Relaxed surfaces of Ta3W (Fm-3m)

Miller indices refer to the conventional cell with roughly a = 6.6 Å. A slab's termination, or an adsorbate's site, needn't be the most stable one. Unless it was free, the lattice is the bulk crystal's, which may come from another functional.

A (110) slab with Ta8 beyond the crystal's formula (20 Ta and 4 W atoms), relaxed in r2SCAN:
24
Lattice="4.6148 0 0 0 6.5263 0 0 0 26.4369" pbc="T T F"
Ta 0 0 7.475
Ta 2.307 1.59 7.519
Ta 0 3.263 7.522
Ta 2.307 4.936 7.519
Ta 2.307 3.263 9.734
W 2.307 0 9.762
Ta 0 1.619 9.779
Ta 0 4.908 9.779
Ta 0 0 12.071
Ta 2.307 1.63 12.065
W 0 3.263 12.061
Ta 2.307 4.896 12.065
W 2.307 0 14.376
Ta 0 1.633 14.372
Ta 2.307 3.263 14.366
Ta 0 4.893 14.372
Ta 0 0 16.703
Ta 2.307 1.645 16.658
W 0 3.263 16.675
Ta 2.307 4.882 16.658
Ta 2.307 0 18.915
Ta 0 1.673 18.918
Ta 0 4.853 18.918
Ta 2.307 3.263 18.962

A (110) slab with Ta8 beyond the crystal's formula (32 Ta and 8 W atoms), relaxed in r2SCAN:
40
Lattice="6.5263 0 0 0 9.2295 0 0 0 24.1295" pbc="T T F"
Ta 0 0 7.468
Ta 3.263 0 7.515
Ta 1.623 2.35 7.527
Ta 4.903 2.35 7.527
Ta 0 4.615 7.469
Ta 1.623 6.88 7.527
Ta 4.903 6.88 7.527
W 3.263 4.615 7.618
Ta 1.614 0 9.768
Ta 4.913 0 9.768
W 0 2.308 9.754
Ta 3.263 2.286 9.755
Ta 1.631 4.615 9.778
Ta 4.895 4.615 9.778
W 0 6.921 9.754
Ta 3.263 6.943 9.755
Ta 0 0 12.065
W 3.263 0 12.065
Ta 1.626 2.306 12.065
Ta 4.9 2.306 12.065
Ta 0 4.615 12.065
W 3.263 4.615 12.065
Ta 1.626 6.924 12.065
Ta 4.9 6.924 12.065
Ta 1.614 0 14.362
Ta 4.913 0 14.362
W 0 2.308 14.375
Ta 3.263 2.286 14.375
Ta 1.631 4.615 14.352
Ta 4.895 4.615 14.352
W 0 6.921 14.375
Ta 3.263 6.943 14.375
W 3.263 4.615 16.512
Ta 3.263 0 16.615
Ta 1.623 2.35 16.602
Ta 4.903 2.35 16.602
Ta 1.623 6.88 16.602
Ta 4.903 6.88 16.602
Ta 0 0 16.661
Ta 0 4.615 16.661

A (110) slab (18 Ta and 6 W atoms), relaxed in r2SCAN:
24
Lattice="4.6148 0 0 0 6.5263 0 0 0 26.4369" pbc="T T F"
Ta 0 0 7.458
Ta 2.307 1.654 7.524
Ta 2.307 4.873 7.524
W 0 3.263 7.616
W 2.307 0 9.745
Ta 0 1.623 9.764
Ta 2.307 3.263 9.773
Ta 0 4.904 9.764
Ta 0 0 12.064
Ta 2.307 1.626 12.068
W 0 3.263 12.071
Ta 2.307 4.901 12.068
W 2.307 0 14.366
Ta 0 1.637 14.369
Ta 2.307 3.263 14.373
Ta 0 4.889 14.369
Ta 0 0 16.664
Ta 2.307 1.64 16.673
W 0 3.263 16.692
Ta 2.307 4.886 16.673
W 2.307 0 18.821
Ta 0 1.609 18.913
Ta 0 4.917 18.913
Ta 2.307 3.263 18.979
